Relaxed point defects in Zn4Mg15O19 (R-3)

Each is one defect in a periodic cell, named by the atoms that it adds and removes. Nearby atoms may have rearranged, and its site needn't be the most stable one. Unless it was free, the lattice is the bulk crystal's, which may come from another functional.

F in place of one O atom (FMg30O37Zn8, charge -1), relaxed in r2SCAN:
76
Lattice="6.501 3.7534 4.871 -6.501 3.7534 4.871 0 -7.5068 4.871" pbc="T T T"
O 1.014 -1.408 2.394
O -1.78 -0.228 2.418
O 0.548 1.421 2.533
Mg 0.344 -2.969 3.646
Mg 2.316 1.741 3.636
Zn -0.043 -0.058 3.696
Mg -2.749 1.169 3.653
O 2.051 -2.636 4.74
O -3.42 -0.423 4.83
O 1.344 3.152 4.822
O -0.369 -4.546 4.855
O -0.711 -1.607 4.871
O 1.741 0.215 4.912
O -1.077 1.411 4.91
O 4.102 1.972 4.861
O -3.774 2.531 4.866
O -6.473 3.751 4.889
Mg 3.73 -2.543 6.043
Mg -1.031 -6.125 6.113
Zn 1.394 -4.352 6.117
Mg -1.379 -3.158 6.086
Mg -4.124 -1.973 6.082
Mg 1.004 -1.407 6.076
Mg -1.73 -0.176 6.081
Mg 3.421 0.4 6.085
Zn -4.439 0.975 6.088
Mg 0.671 1.567 6.081
Mg 5.816 2.164 6.102
Mg -2.072 2.77 6.075
Zn 3.049 3.348 6.078
Mg -4.816 3.972 6.073
Mg 0.332 4.553 6.092
O -2.412 -1.711 7.243
O -2.059 -4.764 7.285
O 2.698 -1.217 7.285
O -5.157 -0.623 7.307
O -0.017 0.019 7.305
O 5.129 0.618 7.276
O -2.705 1.206 7.32
O 2.366 1.738 7.322
O -0.329 2.953 7.278
O -3.132 4.168 7.272
O 2.015 4.76 7.319
O 0.203 -2.852 7.367
F 3.443 -3.988 7.57
Mg -0.357 -4.542 8.499
Zn -3.047 -3.387 8.458
Mg 1.993 -2.754 8.512
Mg -5.798 -2.17 8.514
Mg -0.74 -1.55 8.53
Zn 4.433 -0.993 8.521
Mg -3.469 -0.39 8.516
Mg 1.684 0.192 8.522
Mg -1.028 1.403 8.514
Mg 4.084 1.957 8.507
Mg -3.782 2.601 8.48
Mg 1.357 3.169 8.511
Zn -1.385 4.344 8.512
Mg 1.045 6.118 8.52
Mg 4.946 -3.932 8.635
O -4.057 -2.109 9.581
O 1.032 -1.398 9.715
O -1.776 -0.198 9.733
O 0.674 1.617 9.706
O 0.329 4.542 9.729
O -1.338 -3.157 9.784
O 3.761 -2.559 9.771
O 3.382 0.414 9.753
O -2.059 2.749 9.755
Mg -2.444 -1.809 10.898
Mg 2.72 -1.189 10.945
Zn -0.024 -0.001 10.94
Mg -0.348 2.966 10.952
O 1.675 0.172 12.124
O -0.697 -1.584 12.18
O -1.005 1.401 12.169

F in place of one O atom (FMg60O75Zn16, charge +1), relaxed in r2SCAN:
152
Lattice="6.501 -3.7534 9.7419 -6.501 -3.7534 9.7419 0 -7.5068 -9.7419" pbc="T T T"
Zn -0.05 -7.62 -5.981
O 1.721 -7.291 -4.879
O -1.026 -6.108 -4.879
O -0.707 -9.144 -4.828
Mg 0.691 -5.934 -3.658
Mg 1.018 -8.907 -3.638
Mg -1.72 -7.699 -3.641
O 2.706 -8.699 -2.458
O -0.318 -4.56 -2.462
O -2.398 -9.262 -2.444
O -0.004 -7.509 -2.441
Mg 2.05 -10.284 -1.221
Mg -0.693 -9.083 -1.208
Mg -3.423 -7.897 -1.233
Mg 1.706 -7.318 -1.214
Mg -1.013 -6.118 -1.214
Mg 1.376 -4.34 -1.222
O -6.496 -11.244 0.024
O -1.357 -10.661 0.025
O 3.749 -10.078 -0.004
O -4.133 -9.47 0.039
O 1.041 -8.908 -0.017
O -1.746 -7.71 -0.016
O 3.408 -7.102 0.021
O 0.695 -5.898 -0.019
O -2.049 -4.758 0.019
O 0.353 -2.956 0.007
Zn -5.078 -7.963 1.141
Zn 3.047 -11.669 1.222
Mg -4.757 -11.122 1.161
Mg 0.346 -10.466 1.222
Mg 5.404 -9.893 1.16
Mg -2.398 -9.284 1.22
Mg 2.726 -8.689 1.217
Zn 0 -7.507 1.198
Mg -2.719 -6.313 1.221
Mg 2.392 -5.726 1.221
Mg -0.338 -4.541 1.218
Zn 2.073 -2.794 1.222
Mg -0.68 -1.574 1.216
O -0.326 -12.067 2.419
O 4.823 -11.439 2.445
O -3.143 -10.858 2.413
F -5.815 -9.681 2.434
O -0.69 -9.091 2.439
O 4.499 -8.532 2.412
O 1.716 -7.31 2.434
O -1.027 -6.126 2.435
O 4.117 -5.509 2.42
O -3.789 -4.951 2.413
O -1.356 -3.128 2.419
O 1.015 -1.347 2.445
O 2.041 -10.249 2.454
O -3.416 -7.912 2.453
O 1.358 -4.371 2.456
Mg -3.766 -12.439 3.648
Zn 3.425 -7.094 3.649
Mg 1.375 -11.844 3.653
Zn -1.356 -10.693 3.651
Mg 3.765 -10.075 3.651
Mg -4.031 -9.476 3.703
Mg 1.028 -8.883 3.66
Mg 6.106 -8.241 3.697
Mg -1.692 -7.701 3.659
Mg -4.442 -6.529 3.651
Mg 0.68 -5.934 3.66
Zn -2.071 -4.731 3.651
Mg 3.068 -4.147 3.654
Mg 0.34 -2.985 3.656
Mg -2.405 -1.798 3.652
O -5.166 -8.13 4.816
O 2.048 -2.734 4.848
O -2.062 -12.268 4.892
O 3.107 -11.674 4.85
O 0.355 -10.471 4.876
O -2.381 -9.292 4.876
O 2.753 -8.684 4.863
O 0.005 -7.508 4.87
O 5.154 -6.896 4.899
O -2.743 -6.338 4.872
O 2.392 -5.72 4.874
O -0.351 -4.551 4.869
O -3.106 -3.349 4.896
Mg 2.385 -13.235 6.097
Mg -0.338 -12.051 6.092
Mg -3.065 -10.871 6.101
Zn 2.071 -10.281 6.091
Mg -0.671 -9.08 6.085
Mg 4.44 -8.482 6.1
Zn -3.433 -7.905 6.105
Mg 1.705 -7.303 6.083
Mg -6.151 -6.708 6.101
Mg -1.021 -6.135 6.084
Mg 4.101 -5.524 6.093
Mg -3.765 -4.944 6.089
Zn 1.368 -4.329 6.096
Mg -1.38 -3.186 6.101
Mg 3.759 -2.575 6.094
O -1.03 -13.624 7.317
O 1.36 -11.879 7.335
O -1.352 -10.643 7.291
O 3.797 -10.061 7.318
O -4.109 -9.512 7.317
O 1.034 -8.886 7.301
O -1.707 -7.709 7.308
O 3.394 -7.109 7.287
O -4.466 -6.502 7.321
O 0.685 -5.925 7.307
O 5.818 -5.329 7.312
O -2.036 -4.773 7.285
O 3.106 -4.142 7.326
O -4.79 -3.557 7.317
O 0.316 -2.95 7.332
Mg 0.68 -13.435 8.532
Zn -2.073 -12.229 8.511
Mg 0.342 -10.458 8.507
Mg -2.385 -9.29 8.52
Mg 2.745 -8.669 8.512
Zn 0.004 -7.503 8.539
Zn 5.13 -6.931 8.521
Mg -2.731 -6.327 8.521
Mg 2.393 -5.725 8.523
Mg -5.479 -5.136 8.521
Mg -0.35 -4.551 8.52
Mg 4.792 -3.956 8.52
Zn -3.055 -3.353 8.511
O 2.073 -10.215 9.699
O -3.398 -7.925 9.718
O 4.11 -5.522 9.745
O -3.757 -4.946 9.731
O 1.339 -4.353 9.723
O -0.323 -12.061 9.773
O -0.683 -9.121 9.761
O 1.743 -7.293 9.759
O -1.045 -6.107 9.76
Mg -1.371 -10.677 10.962
Mg 1.02 -8.866 10.951
Mg -1.707 -7.697 10.952
Mg 3.435 -7.108 10.961
Mg 0.689 -5.931 10.954
Mg -2.05 -4.739 10.963
O 0.332 -10.481 12.191
O 0 -7.509 12.178
O -2.718 -6.31 12.194
O 2.392 -5.753 12.198
Mg -0.692 -9.067 13.402
Mg 1.706 -7.321 13.402
Mg -1.019 -6.121 13.402
O 1.043 -8.917 14.594
O -1.741 -7.705 14.598
O 0.691 -5.899 14.599
Zn -0.002 -7.503 15.815

F in place of one O atom (FMg30O37Zn8, charge +1), relaxed in HSE06:
76
Lattice="6.501 3.7534 4.871 -6.501 3.7534 4.871 0 -7.5068 4.871" pbc="T T T"
O 0.01 0.014 0.017
O 1.02 -1.345 2.435
O -1.679 -0.187 2.443
F 0.682 1.576 2.429
Mg 0.339 -2.975 3.637
Mg -2.733 1.18 3.647
Mg 2.468 1.789 3.704
Zn -0.048 -0.111 3.756
O 2.062 -2.705 4.826
O -3.391 -0.421 4.844
O 1.326 3.133 4.816
O -0.33 -4.564 4.898
O -0.696 -1.644 4.911
O 1.72 0.223 4.863
O -1.029 1.394 4.865
O 4.12 1.983 4.879
O -3.748 2.566 4.853
Mg -1.099 -6.147 6.027
Zn 1.417 -4.215 6.009
Mg -4.755 3.897 6.029
Mg -1.377 -3.185 6.097
Mg 3.778 -2.561 6.088
Mg -4.117 -1.976 6.088
Mg 1.018 -1.376 6.098
Mg -1.722 -0.199 6.095
Mg 3.441 0.395 6.094
Zn -4.429 0.96 6.086
Mg 0.688 1.577 6.082
Mg 5.825 2.179 6.083
Mg -2.06 2.775 6.097
Zn 3.051 3.348 6.102
Mg 0.346 4.555 6.096
O -2.006 -4.786 7.28
O 3.077 -4.157 7.32
O 0.329 -2.983 7.324
O -2.395 -1.762 7.297
O 2.707 -1.191 7.275
O -5.14 -0.615 7.331
O -0.006 -0.005 7.299
O 5.15 0.619 7.294
O -2.713 1.198 7.309
O 2.392 1.753 7.313
O -0.329 2.95 7.279
O -3.142 4.162 7.287
O 2.039 4.755 7.316
Mg 4.801 -3.951 8.517
Zn -3.07 -3.345 8.508
Mg 2.053 -2.775 8.519
Mg -5.824 -2.177 8.526
Mg -0.697 -1.565 8.53
Zn 4.423 -0.972 8.509
Mg -3.423 -0.389 8.509
Mg 1.704 0.189 8.527
Mg -1.019 1.389 8.526
Mg 4.097 1.953 8.521
Mg -3.761 2.587 8.51
Mg 1.374 3.165 8.521
Zn -1.358 4.324 8.521
Mg 1.025 6.122 8.517
Mg -0.404 -4.489 8.571
O 3.745 -2.584 9.733
O 1.035 -1.405 9.717
O -1.746 -0.2 9.724
O 0.688 1.605 9.721
O 0.359 4.55 9.747
O -1.36 -3.142 9.771
O -4.135 -1.96 9.773
O 3.4 0.397 9.763
O -2.056 2.752 9.757
Zn -0.002 0.002 10.936
Mg -2.404 -1.773 10.962
Mg 2.723 -1.188 10.955
Mg -0.335 2.964 10.956
O -0.69 -1.578 12.182
O 1.715 0.196 12.182
O -1.034 1.385 12.181

F in place of one O atom (FMg30O37Zn8, atomic moments summing to 0.6 μB), loosely relaxed in HSE06:
76
Lattice="6.501 3.7534 4.871 -6.501 3.7534 4.871 0 -7.5068 4.871" pbc="T T T"
O 0.005 0.011 0.015
O 1.023 -1.35 2.434
O -1.686 -0.184 2.436
F 0.688 1.598 2.425
Mg 0.336 -2.975 3.638
Mg -2.733 1.178 3.647
Zn -0.046 -0.105 3.749
Mg 2.466 1.788 3.701
O 2.059 -2.705 4.825
O -3.391 -0.424 4.843
O 1.323 3.128 4.816
O -0.338 -4.563 4.887
O -0.7 -1.649 4.916
O 1.729 0.222 4.87
O -1.037 1.399 4.872
O 4.121 1.976 4.878
O -3.747 2.561 4.852
Mg -1.102 -6.146 6.024
Zn 1.408 -4.226 6.019
Mg -4.756 3.891 6.024
Mg -1.381 -3.185 6.095
Mg 3.774 -2.565 6.089
Mg -4.117 -1.976 6.091
Mg 1.016 -1.377 6.097
Mg -1.721 -0.193 6.095
Mg 3.436 0.389 6.096
Zn -4.43 0.959 6.09
Mg 0.686 1.571 6.081
Mg 5.825 2.18 6.086
Mg -2.056 2.771 6.098
Zn 3.049 3.345 6.105
Mg 0.345 4.552 6.097
O -2.004 -4.787 7.278
O 3.092 -4.153 7.326
O 0.319 -2.967 7.328
O -2.391 -1.751 7.289
O 2.701 -1.195 7.277
O -5.146 -0.627 7.336
O -0.006 -0.005 7.304
O 5.145 0.628 7.286
O -2.708 1.199 7.32
O 2.386 1.743 7.322
O -0.325 2.942 7.278
O -3.147 4.156 7.279
O 2.031 4.763 7.322
Mg 4.8 -3.953 8.515
Zn -3.073 -3.34 8.506
Mg 2.049 -2.779 8.52
Mg -5.824 -2.183 8.527
Mg -0.695 -1.566 8.53
Zn 4.422 -0.973 8.509
Mg -3.427 -0.391 8.511
Mg 1.7 0.188 8.528
Mg -1.019 1.385 8.529
Mg 4.096 1.958 8.52
Mg -3.765 2.587 8.511
Mg 1.374 3.166 8.522
Zn -1.356 4.321 8.519
Mg 1.021 6.121 8.518
Mg -0.399 -4.491 8.569
O 3.739 -2.584 9.735
O 1.042 -1.408 9.718
O -1.75 -0.207 9.721
O 0.686 1.613 9.719
O 0.354 4.545 9.749
O -1.352 -3.142 9.777
O -4.13 -1.967 9.769
O 3.39 0.407 9.765
O -2.059 2.741 9.763
Zn -0.003 0.001 10.938
Mg -2.402 -1.776 10.963
Mg 2.723 -1.184 10.956
Mg -0.342 2.962 10.959
O -0.688 -1.58 12.178
O 1.71 0.193 12.177
O -1.031 1.382 12.176

F in place of one O atom (FMg30O37Zn8, charge -1), relaxed in HSE06:
76
Lattice="6.501 3.7534 4.871 -6.501 3.7534 4.871 0 -7.5068 4.871" pbc="T T T"
O 1.109 -1.574 2.345
O -1.912 -0.27 2.359
Mg 0.331 -2.969 3.621
Zn -0.003 0.005 3.604
Mg -2.727 1.165 3.656
Mg 2.423 1.745 3.705
O 2.075 -2.702 4.824
O 4.125 1.948 4.846
O -3.767 2.579 4.841
O 1.328 3.136 4.849
O -0.352 -4.56 4.87
O -0.701 -1.642 4.905
O -3.412 -0.433 4.866
O 6.494 3.746 4.878
O 1.831 0.196 4.998
O -1.13 1.457 4.993
Zn 1.439 -4.151 5.957
Mg -1.092 -6.195 6.094
Mg -1.365 -3.185 6.099
Mg 3.794 -2.565 6.108
Mg -4.118 -2.003 6.107
Mg 1.014 -1.346 6.089
Mg -1.702 -0.191 6.086
Mg 3.453 0.385 6.127
Zn -4.403 0.911 6.07
Mg 0.665 1.544 6.083
Mg 5.817 2.17 6.104
Mg -2.088 2.772 6.128
Zn 2.988 3.313 6.086
Mg -4.808 3.865 6.089
Mg 0.329 4.548 6.111
F 0.845 -5.521 7.19
O -2.02 -4.784 7.287
O 3.132 -4.133 7.331
O 0.316 -2.913 7.336
O -2.393 -1.766 7.293
O 2.721 -1.216 7.311
O -5.145 -0.688 7.347
O -0.011 -0.01 7.324
O 5.138 0.599 7.292
O -0.331 2.948 7.301
O -3.141 4.142 7.287
O 1.998 4.772 7.336
O -2.694 1.174 7.362
O 2.344 1.713 7.363
Mg 4.789 -3.963 8.529
Zn -3.077 -3.356 8.529
Mg 2.051 -2.784 8.513
Mg -5.824 -2.195 8.547
Mg -0.695 -1.576 8.531
Zn 4.431 -0.992 8.537
Mg -3.418 -0.404 8.496
Mg 1.701 0.171 8.537
Mg -1.022 1.378 8.535
Mg 4.094 1.96 8.523
Mg -3.785 2.581 8.523
Mg 1.362 3.152 8.519
Zn -1.367 4.31 8.537
Mg 1.015 6.109 8.532
Mg -0.398 -4.541 8.578
O 3.744 -2.572 9.733
O 1.039 -1.414 9.731
O -1.745 -0.216 9.729
O 0.685 1.588 9.733
O 0.329 4.513 9.727
O -1.352 -3.137 9.779
O -4.112 -1.978 9.753
O 3.389 0.399 9.78
O -2.041 2.715 9.779
Mg -2.416 -1.776 10.969
Mg 2.724 -1.206 10.968
Zn -0.004 -0.013 10.951
Mg -0.329 2.948 10.965
O -0.695 -1.582 12.174
O 1.706 0.176 12.179
O -1.019 1.37 12.183
